Relaxed surfaces of BiScO4 (P-1)

Miller indices refer to the conventional cell with roughly a = 4.9 Å, b = 5.8 Å, c = 13.5 Å, alpha = 91.3°, beta = 90.5°, gamma = 89.0°. A slab's termination, or an adsorbate's site, needn't be the most stable one. Unless it was free, the lattice is the bulk crystal's, which may come from another functional.

A (205) slab (30 Bi, 120 O and 30 Sc atoms), relaxed in r2SCAN+rVV10:
180
Lattice="5.8306 0 0 -1.2049 36.6126 0 0 0 24.7503" pbc="T T F"
O 4.329 22.819 7.137
O 1.118 0.675 7.191
O 0.917 8.175 7.154
O 4.283 15.434 7.254
O 1.982 30.092 7.251
O 5.547 0.562 7.639
O 2.252 7.904 7.703
O -0.154 15.287 7.718
O -0.177 22.539 7.708
Bi 1.743 2.891 7.769
O 3.317 29.816 7.8
Bi 5.476 10.079 7.873
Bi 3.637 17.661 7.88
Bi 3.003 24.694 7.897
Bi 0.712 32.026 7.918
O 5.18 5.079 8.05
O 2.894 12.369 8.142
O 2.685 19.751 8.099
Sc 4.262 21.02 8.126
O 0.304 27.155 8.15
O 1.244 34.14 8.105
Sc 0.841 6.382 8.158
O -0.016 12.219 8.235
Sc 4.376 13.645 8.202
O -0.3 19.493 8.177
Sc 1.892 28.293 8.24
O 4.201 34.174 8.18
Sc -0.229 35.548 8.216
O 2.256 4.981 8.317
O 3.259 26.814 8.352
O 3.546 2.679 8.955
O 1.773 17.382 9.09
O 1.329 10.106 9.175
O 4.707 24.73 9.169
O 2.363 32.05 9.288
O 0.629 2.595 9.455
O 4.292 9.743 9.549
Sc 4.919 1.198 9.582
Bi 3.892 4.751 9.591
Bi 1.555 12.161 9.646
O 4.667 17.223 9.585
Bi 1.217 19.391 9.574
O 1.828 24.364 9.572
O -0.487 31.684 9.593
Bi 2.784 34.099 9.607
Sc 2.632 8.533 9.709
Sc 0.408 15.858 9.7
Sc 0.166 23.164 9.725
Bi 4.892 26.77 9.7
Sc 3.677 30.486 9.789
O 2.269 36.209 9.791
O 0.994 7.24 9.935
O 4.365 21.828 9.925
O 1.805 14.286 9.997
O 4.734 14.368 10.025
O 1.463 21.502 10.03
O 2.061 29.133 10.044
O -0.628 36.329 10.007
O 3.952 6.881 10.069
O -0.855 28.853 10.216
O 2.948 19.385 10.944
O 5.516 4.821 10.978
O 1.113 34.044 11.018
O 3.109 12.124 11.114
O 0.709 26.752 11.055
O 2.631 4.45 11.238
O 0.237 11.872 11.253
O 0.052 19.21 11.272
O 3.63 26.454 11.34
O 4.016 33.889 11.258
Sc 0.971 3.2 11.413
Bi 0.804 36.097 11.44
O 5.157 1.877 11.542
Bi 5.547 6.89 11.497
Sc 4.483 10.53 11.475
Bi 3.372 14.194 11.525
Sc 4.295 17.849 11.495
Bi 3.061 21.442 11.473
Sc 2.018 25.148 11.523
Sc -0.268 32.48 11.495
Bi 0.767 28.813 11.608
O 2.858 9.206 11.664
O 0.043 16.393 11.68
O 0.381 23.827 11.666
O 3.95 31.1 11.734
O 2.286 1.565 11.791
O 2.952 16.257 11.825
O -0.067 8.944 11.995
O 3.273 23.518 11.984
O 0.993 30.892 12.037
O 2.509 36.07 12.713
O 1.433 6.831 12.766
O 4.774 21.406 12.756
O 1.755 14.092 12.925
O 2.42 28.784 12.96
O -0.449 35.862 13.016
Bi 3.939 1.536 13.143
O 4.326 6.523 13.084
O 4.664 13.956 13.07
O 1.849 21.143 13.087
Sc 2.689 5.201 13.227
Bi 1.335 16.155 13.226
O -0.45 28.472 13.208
Bi 1.646 8.907 13.278
Sc 0.411 12.501 13.255
Sc 0.224 19.819 13.275
Bi 4.99 23.459 13.253
Sc 3.736 27.149 13.337
Bi 2.698 30.864 13.31
Sc 3.77 34.482 13.255
O 1.076 3.895 13.41
O 4.654 11.139 13.478
O 4.47 18.477 13.497
O 2.075 25.899 13.513
O -0.514 33.073 13.492
O 1.598 18.225 13.636
O 3.998 3.597 13.695
O 2.389 32.918 13.733
O 1.758 10.964 13.806
O -0.809 25.529 13.772
O 5.562 1.496 14.534
O 2.646 1.216 14.706
O 3.244 8.847 14.72
O -0.027 15.981 14.726
O 0.755 23.469 14.681
O 4.13 30.633 14.743
O 0.341 8.521 14.825
O 2.902 16.063 14.753
O 3.712 23.109 14.815
Bi 5.645 3.579 15.05
Sc 4.541 7.185 15.025
Sc 2.075 21.816 15.041
O 1.233 30.753 14.959
Sc -0.175 36.476 14.962
Sc 4.298 14.491 15.05
Bi 3.151 18.188 15.104
Bi 0.718 32.863 15.143
O 2.878 5.985 15.178
Bi 3.49 10.958 15.177
O 0.04 13.126 15.165
O 0.415 20.606 15.202
Bi 0.815 25.598 15.159
Sc -0.212 29.151 15.168
O 3.988 35.278 15.157
O 4.078 27.755 15.296
O 1.139 34.911 15.463
O -0.001 5.619 15.581
O 3.377 20.243 15.576
O 2.933 12.968 15.66
O 1.16 27.67 15.795
O 1.448 3.535 16.399
O 2.451 25.368 16.433
Sc 2.814 2.056 16.511
Sc 0.33 16.704 16.548
O 4.723 18.13 16.515
Sc 3.731 31.413 16.534
O 4.403 3.194 16.601
Sc 0.445 9.329 16.625
O 5.007 10.856 16.573
O 1.812 17.98 16.608
Sc 3.865 23.967 16.592
O -0.699 32.788 16.571
O 2.257 32.822 16.645
O 2.021 10.598 16.651
O -0.473 25.27 16.7
Bi 2.79 34.936 16.832
Bi 1.704 5.655 16.853
Bi 1.07 12.688 16.87
Bi 5.062 20.27 16.877
O 1.39 0.533 16.95
O 4.883 7.81 17.043
O 4.861 15.063 17.032
O 2.455 22.445 17.048
Bi 2.963 27.458 16.981
O -0.841 29.788 17.111
O 2.725 0.257 17.499
O 0.423 14.915 17.497
O 0.378 7.53 17.614
O 3.789 22.174 17.596
O 3.589 29.675 17.559

A (102) slab (15 Bi, 60 O and 15 Sc atoms), relaxed in r2SCAN+rVV10 with the first 35 atoms held:
90
Lattice="5.8306 0 0 -0.5569 16.7631 0 0 0 27.0289" pbc="T T F"
O 3.491 3.788 11.338
Bi 3.729 5.882 11.539
O 0.954 8.278 11.459
O 0.564 3.657 11.585
O 3.868 8.001 11.804
Sc 4.838 2.292 11.923
O 3.074 13.336 12.154
O 0.556 0.871 12.308
Bi 3.372 15.436 12.348
O 3.492 0.75 12.416
O 0.177 13.093 12.402
Sc 4.4 11.772 12.715
O 5.399 6.02 12.85
O 2.786 10.479 13.031
Bi 5.547 8.125 13.103
O 2.477 5.77 13.175
O -0.135 10.23 13.356
Sc 0.864 4.477 13.491
O 5.087 3.157 13.804
O 1.772 15.5 13.79
Bi 1.891 0.813 13.858
O 4.708 15.378 13.898
O 2.19 2.913 14.052
Sc 0.426 13.958 14.283
O 1.396 8.249 14.403
O 4.7 12.593 14.621
O 4.31 7.971 14.747
Bi 1.534 10.367 14.667
O 1.773 12.462 14.868
Sc 2.677 6.685 15.047
O 3.582 0.908 15.225
O 1.045 5.399 15.347
Bi 3.82 3.003 15.427
O 0.655 0.777 15.472
O 3.959 5.122 15.691
O 3.656 6.566 7.196
Bi 3.554 8.535 7.516
O 0.602 6.433 7.782
O 4.515 16.205 7.827
Sc 4.853 5.299 8.125
Bi 4.264 1.932 8.392
O 3.297 3.846 8.442
O 0.188 3.542 8.474
O -0.064 16.127 8.453
O 5.3 8.831 8.699
Sc 4.339 14.595 9.138
Bi 5.312 11.023 9.184
O 2.9 13.271 9.228
O 2.429 8.639 9.268
O -0.025 13.281 9.333
Sc 0.779 7.386 9.516
O 2.341 1.648 9.657
Bi 1.751 3.7 9.88
O 5.001 6.082 9.959
O 5.244 1.448 10.123
O 2.07 5.791 10.183
Sc 1.024 0.191 10.41
O 1.23 11.101 10.406
Bi 1.504 13.203 10.724
O 1.808 15.372 10.841
O 4.164 10.848 10.878
O 4.736 15.503 10.851
Sc 2.553 9.539 11.13
Sc 4.356 16.125 15.773
O 3.132 10.461 16.137
O 0.233 10.221 16.247
O 0.058 14.743 16.158
Bi 3.456 12.584 16.264
O 2.986 14.675 16.484
Sc 4.482 8.865 16.581
O 5.437 3.163 16.801
O 2.839 7.684 16.908
Bi 5.604 5.313 17.012
O 2.589 2.8 17.073
Sc 0.859 1.685 17.33
O -0.033 7.382 17.328
O 5.131 0.317 17.7
O 1.864 12.53 17.737
O 4.806 12.605 17.78
Bi 1.266 14.622 17.804
Sc 0.331 11.202 17.961
O 1.424 5.382 18.345
O -0.017 16.694 18.328
O 4.849 9.676 18.547
O 4.362 5.09 18.605
Bi 1.665 7.559 18.602
Sc 2.778 3.964 18.702
O 0.358 9.499 19.122
O 1.166 2.559 19.307
O 2.105 2.807 20.259

A (001) slab (5 Bi, 20 O and 5 Sc atoms), relaxed in r2SCAN+rVV10:
30
Lattice="4.8388 0 0 0.1098 5.8296 0 0 0 27.5714" pbc="T T F"
O 3.795 0.043 7.557
O 3.274 3.022 7.579
Bi 4.528 1.694 8.427
Sc 2.501 4.684 8.401
O 1.339 0.61 9.108
O 0.805 3.471 9.152
O 3.732 1.891 10.348
O 3.204 4.831 10.277
Sc 2.163 0.726 11.074
Bi 4.711 3.635 11.054
O 1.293 2.42 11.902
O 0.762 5.36 11.878
O 3.052 0.816 12.983
O 3.722 3.735 12.95
Sc 2.166 2.546 13.786
Bi 4.64 5.461 13.786
O 0.61 1.357 14.621
O 1.28 4.276 14.589
O 3.039 2.672 15.669
O 3.68 5.561 15.693
Bi 4.46 1.457 16.517
Sc 2.169 4.366 16.497
O 0.6 3.201 17.224
O 1.129 0.261 17.294
O 3.528 1.621 18.42
O 2.993 4.482 18.463
Bi 4.643 3.398 19.145
Sc 1.832 0.407 19.17
O 1.059 2.07 19.993
O 0.537 5.048 20.015

A (11-2) slab (30 Bi, 120 O and 30 Sc atoms), relaxed in r2SCAN+rVV10 with the first 60 atoms held:
180
Lattice="7.5064 0 0 1.3174 15.2012 0 0 0 34.7799" pbc="T T F"
O 3.454 12.721 14.11
O 2.2 4.787 14.245
O 0.751 1.864 14.513
O 2.406 10.093 14.693
O 8.224 14.099 14.775
O 7.095 11.171 14.957
O 0.982 7.282 15.276
Sc 8.037 9.318 15.253
Bi 4.352 9.367 15.269
Bi 2.85 6.419 15.444
Sc 6.591 6.394 15.466
O 6.148 8.444 15.514
O 7.06 4.371 15.579
O 4.697 5.521 15.633
Bi 1.41 3.483 15.725
Sc 5.163 3.483 15.725
O 5.629 1.444 15.817
O 3.266 2.594 15.871
O 5.496 13.723 15.936
Bi 7.476 0.546 16.006
Sc 3.735 0.571 15.984
Sc 3.607 12.849 16.197
Bi 7.291 12.799 16.181
O 3.155 14.884 16.174
O 4.548 10.996 16.493
O 3.419 8.068 16.675
O 1.731 12.074 16.757
O 2.068 5.102 16.937
O 0.62 2.178 17.205
O 8.19 9.446 17.34
O 7.912 14.462 17.44
O 6.658 6.529 17.575
O 5.209 3.605 17.843
O 6.864 11.834 18.023
O 3.858 0.639 18.105
O 4.047 12.912 18.287
O 5.44 9.023 18.606
Bi 1.304 11.109 18.599
Sc 4.988 11.059 18.583
Sc 3.543 8.136 18.796
Bi 7.308 8.161 18.774
O 3.099 10.185 18.844
O 4.011 6.113 18.909
O 1.649 7.262 18.963
O 2.58 3.186 19.147
Sc 2.115 5.224 19.055
Bi 5.868 5.224 19.055
O 7.724 4.335 19.201
O 1.13 0.263 19.266
Sc 0.687 2.312 19.314
Bi 4.427 2.287 19.336
O 6.296 1.424 19.504
Bi 4.243 14.54 19.511
Sc 8.065 14.59 19.527
O 1.5 12.737 19.823
O 7.877 9.809 20.005
O 6.189 13.815 20.087
O 6.526 6.843 20.267
O 5.078 3.919 20.535
O 5.141 11.187 20.67
O 2.297 4.175 7.355
O 0.74 1.267 7.501
O 8.18 13.554 7.793
O 1.04 6.633 8.136
O 6.95 10.574 8.09
O 5.766 7.681 8.313
O 6.986 3.818 8.539
O 4.709 5.02 8.613
Bi 1.376 2.867 8.655
Bi 2.781 5.774 8.672
Sc 6.695 5.946 8.652
O 5.598 0.909 8.827
O 3.288 1.984 8.885
Sc 5.148 2.934 8.908
Bi 8.805 15.169 8.936
O 5.515 13.168 9.031
O 4.097 10.252 9.131
O 3.204 14.274 9.137
Sc 3.755 0 9.192
Bi 7.41 12.256 9.225
Bi 5.942 9.338 9.418
Sc 3.685 12.291 9.444
O 1.819 11.386 9.47
Sc 2.259 9.379 9.642
O 3.187 7.504 9.803
O 2.018 4.438 10.075
O 7.902 8.644 10.146
O 0.635 1.588 10.24
O 8.013 13.9 10.509
O 6.795 5.948 10.687
O 6.475 11.033 10.746
O 5.229 3.068 10.921
O 3.807 0.123 11.21
O 5.493 8.381 11.342
O 3.784 12.362 11.468
O 2.707 9.445 11.612
O 4.05 5.526 11.935
Sc 3.639 7.558 11.886
Bi 7.421 7.655 11.921
Sc 2.129 4.647 12.135
Bi 5.923 4.694 12.143
O 1.711 6.706 12.156
Sc 0.709 1.728 12.341
O 2.611 2.611 12.283
O 7.742 3.766 12.328
Bi 4.464 1.754 12.431
O 6.308 0.859 12.539
O 2.501 14.893 12.486
O 1.049 11.977 12.589
Sc 8.099 14.025 12.6
Bi 4.344 14.01 12.718
Sc 6.654 11.096 12.817
Bi 2.832 11.06 12.877
O 6.204 13.147 12.854
O 7.625 9.273 13.164
O 6.482 6.349 13.342
O 4.776 10.348 13.431
O 5.122 3.373 13.614
O 3.678 0.438 13.889
O 3.732 7.708 14.001
O 3.546 0.998 20.779
O 3.599 8.268 20.891
O 2.156 5.334 21.166
O 3.819 13.56 21.349
O 0.796 2.358 21.438
O 8.476 14.635 21.615
O 2.391 10.761 21.926
Bi 5.763 12.848 21.903
Sc 1.941 12.812 21.963
Bi 4.251 9.898 22.061
O 0.969 7.847 22.241
Sc 8.002 9.882 22.18
O 7.546 11.931 22.191
Bi 2.813 6.952 22.349
O 6.094 9.014 22.294
Sc 6.568 6.978 22.439
O 7.042 4.94 22.452
O 4.667 6.095 22.497
O 5.567 2 22.624
Bi 1.355 4.012 22.637
Sc 5.149 4.059 22.645
O 3.227 3.181 22.845
Sc 3.639 1.149 22.894
Bi 7.363 1.051 22.859
O 5.888 14.462 23.168
O 4.811 11.546 23.312
O 1.784 0.325 23.438
O 3.47 8.583 23.57
O 2.048 5.638 23.859
O 2.12 12.875 24.034
O 0.483 2.759 24.093
O 8.088 10.007 24.271
O 6.643 7.119 24.54
O 6.882 0.062 24.634
O 5.26 4.269 24.705
O 4.091 1.202 24.977
Sc 6.336 14.528 25.138
Sc 4.91 11.617 25.336
O 6.776 12.522 25.31
Bi 2.653 14.57 25.362
Sc 3.523 8.706 25.587
O 5.391 9.633 25.643
Bi 1.185 11.652 25.555
O 4.498 13.656 25.649
O 3.08 10.74 25.749
Bi 7.296 8.738 25.844
Sc 2.13 5.773 25.872
O 3.99 6.723 25.895
O 1.68 7.797 25.953
Sc 0.582 2.761 26.128
Bi 4.497 2.932 26.108
Bi 5.902 5.839 26.125
O 2.569 3.687 26.167
O 7.798 4.888 26.241
O 1.512 1.026 26.467
O 6.238 2.073 26.644
O 1.645 13.333 26.69
O 7.921 10.353 26.987
O 6.538 7.439 27.279
O 4.98 4.531 27.425

A (205) slab (45 Bi, 180 O and 45 Sc atoms), relaxed in r2SCAN+rVV10 with the first 94 atoms held:
270
Lattice="5.8306 0 0 -1.2049 36.6126 0 0 0 30.0902" pbc="T T F"
O -0.135 8.906 11.96
O 3.311 23.524 11.96
O 1.396 6.825 12.79
O 4.842 21.443 12.79
O 2.377 36.052 12.829
O 2.517 28.792 12.875
O 4.708 13.968 13.046
O 1.772 14.101 12.952
O 4.31 6.513 13.104
O 1.92 21.16 13.087
O -0.38 28.523 13.096
O -0.55 35.895 13.061
Bi 1.335 16.158 13.239
Bi 3.82 1.501 13.252
Sc 2.677 5.202 13.265
Bi 1.534 8.904 13.278
Sc 0.426 12.515 13.277
Sc 0.307 19.841 13.264
Bi 4.99 23.509 13.265
Sc 3.843 27.177 13.266
Bi 2.815 30.859 13.291
Sc 3.724 34.502 13.253
O 1.045 3.892 13.427
O 4.53 18.495 13.435
O 2.229 25.857 13.443
O 4.7 11.122 13.469
O -0.558 33.049 13.485
O 2.378 32.916 13.579
O 3.959 3.579 13.74
O 1.773 10.966 13.701
O 1.633 18.226 13.656
O -0.692 25.575 13.74
O 5.49 1.498 14.57
O 3.025 16.108 14.609
O 0.839 23.494 14.57
O 3.165 8.847 14.655
O 1.215 30.769 14.732
O 0.098 15.951 14.841
O 4.151 30.637 14.826
O 2.569 1.216 14.867
O 0.268 8.579 14.876
O 3.753 23.182 14.884
Bi 5.638 3.564 15.045
Sc 4.491 7.233 15.046
Sc 4.372 14.558 15.033
Bi 3.263 18.169 15.032
Sc 2.121 21.871 15.045
Bi 0.778 32.827 15.019
Sc -0.25 36.509 15.044
Bi 3.463 10.915 15.071
Bi 0.978 25.572 15.058
Sc -0.131 29.183 15.057
O 2.877 5.913 15.223
O 0.488 20.56 15.207
O 4.143 27.79 15.249
O 3.973 35.163 15.215
O 0.09 13.105 15.265
O 3.026 12.972 15.359
O 1.076 34.894 15.436
O -0.044 5.63 15.52
O 3.402 20.248 15.52
O 1.216 27.634 15.481
O 4.933 18.167 16.35
O 1.487 3.549 16.35
O 2.608 25.516 16.435
O 2.468 32.776 16.389
O 1.863 10.825 16.512
O 4.799 10.693 16.606
O 2.012 17.884 16.647
O -0.459 32.619 16.621
O 4.401 3.237 16.664
O -0.289 25.247 16.656
Sc 2.769 1.926 16.825
Bi 1.626 5.628 16.838
Sc 0.517 9.239 16.837
Bi 1.426 12.883 16.799
Sc 0.398 16.565 16.824
Bi 5.081 20.233 16.825
Sc 3.934 23.901 16.826
Sc 3.815 31.226 16.813
Bi 2.707 34.837 16.812
Bi 2.907 27.583 16.851
O 1.136 0.616 16.987
O 4.791 7.846 17.029
O 4.621 15.219 16.995
O 2.321 22.582 17.003
O -0.467 29.773 17.045
O 2.469 29.641 17.139
O 1.724 14.95 17.216
O 4.05 0.303 17.3
O 1.864 7.69 17.261
O -0.601 22.299 17.3
O 0.93 20.218 18.13
O 4.376 34.835 18.13
O 4.379 22.818 7.125
O 1.049 0.693 7.225
O 0.852 8.17 7.173
O 2.048 30.126 7.199
O 4.301 15.429 7.257
O 5.485 0.578 7.694
O 2.189 7.895 7.714
O -0.141 15.267 7.726
O -0.13 22.541 7.705
O 3.39 29.856 7.735
Bi 1.636 2.904 7.816
Bi 5.438 10.087 7.882
Bi 3.653 17.658 7.867
Bi 3.064 24.701 7.864
Bi 0.758 32.048 7.893
O 5.152 5.029 8.099
O 2.736 19.754 8.102
Sc 4.314 21.024 8.121
O 0.409 27.139 8.104
Sc 1.981 28.301 8.148
O 1.216 34.168 8.144
Sc 0.786 6.374 8.17
O 2.89 12.352 8.165
Sc 4.364 13.644 8.22
O -0.246 19.504 8.164
O 4.154 34.219 8.18
O 2.215 4.988 8.328
O -0.029 12.222 8.254
O 3.354 26.829 8.279
Sc -0.268 35.571 8.251
O 3.457 2.668 8.993
O 1.802 17.387 9.084
O 4.766 24.739 9.138
O 1.292 10.096 9.186
O 2.394 32.071 9.273
O 0.553 2.586 9.519
O 1.885 24.366 9.538
Bi 3.827 4.73 9.621
O 4.249 9.736 9.552
O 4.705 17.232 9.563
Bi 1.259 19.408 9.569
Bi -0.857 26.786 9.647
O -0.455 31.726 9.557
Bi 2.768 34.124 9.634
Sc 4.838 1.206 9.653
Sc 2.591 8.521 9.731
Bi 1.542 12.15 9.665
Sc 0.431 15.857 9.7
Sc 0.218 23.177 9.731
Sc 3.732 30.501 9.735
O 4.436 21.817 9.928
O 2.213 36.223 9.86
O 0.97 7.201 9.955
O 1.804 14.277 10.001
O 4.735 14.383 10.031
O 1.527 21.514 10.039
O 2.157 29.121 9.955
O -0.69 36.334 10.049
O 3.922 6.863 10.079
O -0.763 28.88 10.117
O 2.987 19.391 10.948
O 5.444 4.789 11.024
O 0.78 26.779 11.017
O 1.097 34.06 11.049
O 3.108 12.137 11.127
O 2.563 4.438 11.27
O 0.227 11.864 11.272
O 0.093 19.213 11.262
O 3.703 26.467 11.282
O 4.019 33.897 11.265
Sc 0.893 3.178 11.467
Bi 5.516 6.85 11.505
Sc 4.443 10.524 11.469
Bi 3.374 14.207 11.53
Sc 4.319 17.847 11.467
Bi 3.135 21.442 11.476
Sc 2.07 25.162 11.47
Bi 0.861 28.858 11.519
Sc -0.226 32.468 11.479
Bi 0.723 36.091 11.489
O 5.05 1.851 11.627
O 2.791 9.204 11.671
O 0.042 16.386 11.693
O 0.394 23.867 11.654
O 4.051 31.069 11.703
O 2.931 16.267 11.782
O 2.195 1.548 11.874
O 1.123 30.917 11.924
O 3.251 5.581 18.216
O 3.118 12.824 18.167
O 1.31 27.475 18.308
O 0.19 12.673 18.387
O 3.847 19.875 18.436
O 4.199 27.356 18.398
O 1.45 34.538 18.419
O 0.396 5.278 18.464
Bi 5.761 0.279 18.585
Sc 4.553 3.951 18.623
Bi 3.518 7.65 18.602
Sc 4.467 11.274 18.611
Bi 3.38 14.884 18.571
Sc 2.171 18.579 18.62
Bi 1.106 22.299 18.615
Sc -0.078 25.895 18.623
Bi 0.867 29.534 18.56
Sc -0.202 33.218 18.622
O 2.883 2.691 18.82
O 0.222 9.845 18.825
O 0.538 17.275 18.808
O 4.148 24.528 18.829
O 4.014 31.877 18.818
O 3.144 9.681 19.041
O 1.133 31.605 18.963
O 0.002 2.34 19.067
O 3.461 16.962 19.073
O 1.254 24.351 19.143
O 1.524 0.266 20.011
O 4.931 7.408 20.042
O 5.004 14.861 19.973
O 2.084 14.62 20.135
O 2.714 22.227 20.051
O -0.494 29.358 20.06
O 2.437 29.465 20.089
O 3.271 36.54 20.136
O 2.028 7.519 20.23
O -0.195 21.924 20.162
Sc 0.608 5.923 20.437
Sc 0.509 13.24 20.355
Bi 5.098 16.956 20.443
Sc 4.023 20.565 20.36
Sc 3.81 27.884 20.39
Bi 2.699 31.592 20.425
Sc 1.65 35.22 20.359
Bi 1.619 2.399 20.469
Bi 1.473 9.618 20.456
O 4.696 12.016 20.533
Bi 2.982 24.334 20.521
O -0.464 26.51 20.528
O -0.008 34.005 20.539
O 4.893 4.543 20.572
O 2.356 19.375 20.553
O 1.847 11.671 20.817
O 2.949 33.646 20.904
O -0.525 19.002 20.952
O 2.439 26.354 21.007
O 1.989 4.461 21.097
O 3.231 2.141 21.762
Sc 4.509 8.17 21.839
O 0.887 16.913 21.811
O 4.27 31.52 21.836
Sc 4.66 0.755 21.92
O 0.087 9.523 21.91
O 3.025 9.574 21.946
Sc 2.26 15.44 21.942
O 4.487 24.237 21.926
Sc -0.123 30.097 21.87
O 1.352 31.389 21.926
O 0.294 2.1 21.991
O 3.832 16.603 21.987
Sc -0.073 22.718 21.969
O 1.505 23.987 21.988
Bi 3.483 11.693 22.197
Bi 1.177 19.04 22.226
Bi 0.588 26.084 22.224
Bi 4.633 33.654 22.208
Bi 3.81 4.225 22.274
O -0.039 6.551 22.396
O 0.851 13.885 22.355
O 4.371 21.2 22.385
O 4.382 28.475 22.364
O 2.052 35.847 22.376
O -0.06 28.313 22.833
O 4.397 6.436 22.866
O 2.193 13.616 22.892
O 3.389 35.572 22.917
O -0.138 20.923 22.965
